Relaxed surfaces of Zr5Si4 (P41212)

Miller indices refer to the conventional cell with roughly a = 7.1 Å, c = 13.1 Å. A slab's termination, or an adsorbate's site, needn't be the most stable one. Unless it was free, the lattice is the bulk crystal's, which may come from another functional.

A (110) slab with Si2Zr10 beyond the crystal's formula (Si66Zr90), relaxed in r2SCAN:
156
Lattice="13.0627 0 0 0 20.1963 0 0 0 26.6067" pbc="T T F"
Si 10.473 3.802 7.495
Zr 12.981 4.88 7.513
Zr 10.274 6.552 7.835
Zr 12.343 1.973 7.875
Zr 2.66 3.337 7.903
Zr 2.847 13.488 7.928
Si 8.949 8.793 8.849
Si 4.134 11.336 8.848
Si 4.099 1.264 8.906
Si 8.684 4.601 8.916
Si 4.29 5.427 8.87
Si 8.692 14.609 8.883
Si 4.314 15.593 8.867
Si 8.945 19.072 8.906
Zr 6.538 10.067 8.998
Zr 6.508 20.186 9.015
Zr 9.41 1.744 9.277
Zr 6.063 3.32 9.339
Zr 6.982 6.763 9.32
Zr 3.799 8.357 9.344
Zr 9.293 11.836 9.335
Zr 6.068 13.434 9.283
Zr 6.949 16.904 9.267
Zr 3.797 18.451 9.349
Si 12.363 6.774 9.457
Si 0.736 13.364 9.509
Si 0.723 3.351 9.672
Si 12.342 16.904 9.712
Zr 11.308 14.428 9.885
Zr 1.703 15.832 9.911
Zr 1.775 5.782 9.998
Zr 11.383 9.278 9.975
Zr 1.691 10.893 9.973
Zr 11.444 19.459 9.962
Zr 1.649 0.821 10.051
Zr 11.307 4.309 10.083
Si 1.022 8.341 10.368
Si 12.043 11.85 10.355
Si 1.033 18.43 10.417
Si 12.076 1.776 10.573
Zr 9.797 16.934 10.648
Zr 3.273 3.295 10.843
Zr 9.805 6.786 10.803
Zr 3.278 13.404 10.786
Si 7.404 11.821 11.147
Si 7.452 1.734 11.158
Si 5.667 8.356 11.186
Si 5.668 18.466 11.18
Zr 4.919 0.754 11.543
Zr 4.906 5.781 11.545
Zr 8.2 9.335 11.479
Zr 4.889 10.841 11.471
Zr 8.175 14.416 11.515
Zr 4.911 15.891 11.542
Zr 8.186 19.44 11.546
Zr 8.187 4.303 11.575
Si 5.726 3.282 12.136
Si 7.373 6.802 12.118
Si 5.712 13.384 12.073
Si 7.4 16.908 12.062
Zr 0.007 10.104 12.445
Zr 12.649 6.807 12.503
Zr 2.851 8.326 12.532
Si 10.655 8.823 12.515
Si 2.432 11.369 12.498
Zr 10.227 11.855 12.52
Zr 0.426 13.397 12.466
Si 10.766 14.854 12.472
Si 2.283 15.493 12.488
Zr 12.68 16.9 12.539
Si 10.656 18.901 12.499
Zr 0.023 20.183 12.523
Si 2.453 1.264 12.573
Zr 10.212 1.741 12.609
Zr 0.454 3.303 12.563
Si 10.742 4.764 12.609
Si 2.322 5.376 12.556
Zr 2.858 18.419 12.562
Si 4.211 10.383 13.998
Zr 6.985 11.844 14.043
Zr 3.681 13.406 13.998
Si 8.985 13.884 14.033
Zr 9.389 16.925 14.045
Si 4.235 0.293 14.134
Zr 6.957 1.75 14.141
Zr 3.696 3.292 14.087
Si 8.963 3.778 14.108
Si 4.123 6.325 14.092
Zr 9.382 6.821 14.075
Zr 6.118 8.34 14.104
Si 8.854 9.771 14.05
Zr 6.554 15.161 14.083
Si 4.125 16.443 14.108
Zr 6.149 18.444 14.068
Si 8.815 19.851 14.119
Zr 6.538 5.043 14.161
Si 12.243 1.764 14.534
Si 0.842 8.345 14.489
Si 12.257 11.865 14.471
Si 0.869 18.436 14.544
Zr 1.656 10.844 15.031
Zr 1.644 0.732 15.091
Zr 11.421 4.306 15.136
Zr 1.669 5.812 15.128
Zr 11.437 9.366 15.062
Zr 11.45 14.393 15.064
Zr 1.655 15.903 15.061
Zr 11.443 19.452 15.064
Si 12.199 6.791 15.42
Si 0.921 13.413 15.449
Si 12.199 16.878 15.427
Si 0.873 3.326 15.46
Zr 9.809 1.744 15.821
Zr 3.274 8.361 15.804
Zr 9.805 11.852 15.764
Si 5.545 13.371 16.033
Zr 3.266 18.409 15.958
Si 7.553 6.806 16.239
Si 7.564 16.913 16.19
Si 5.511 3.297 16.252
Zr 4.775 10.839 16.523
Zr 8.222 4.254 16.633
Zr 4.852 5.87 16.632
Zr 8.306 9.365 16.608
Zr 8.18 14.326 16.556
Zr 4.913 15.885 16.645
Zr 4.777 0.719 16.722
Zr 8.235 19.511 16.696
Si 7.254 11.796 16.935
Si 5.81 18.439 16.895
Si 7.267 1.783 17.098
Si 5.832 8.373 17.15
Zr 12.599 1.713 17.323
Zr 2.762 3.311 17.272
Zr 10.33 6.79 17.263
Zr 0.451 8.384 17.286
Zr 12.595 11.827 17.268
Zr 2.879 13.403 17.329
Zr 10.329 16.892 17.258
Zr 0.418 18.44 17.34
Zr 0.007 5.08 17.609
Zr 13.039 15.158 17.591
Si 2.161 0.539 17.724
Si 10.821 9.72 17.737
Si 2.153 10.546 17.691
Si 10.63 13.883 17.701
Si 2.414 16.272 17.701
Si 10.846 19.751 17.74
Si 10.665 3.811 17.759
Si 2.418 6.354 17.758
Zr 9.378 1.659 18.679
Zr 9.191 11.81 18.704
Zr 5.812 13.174 18.731
Zr 3.743 8.595 18.772
Zr 6.45 10.267 19.094
Si 3.942 11.345 19.112
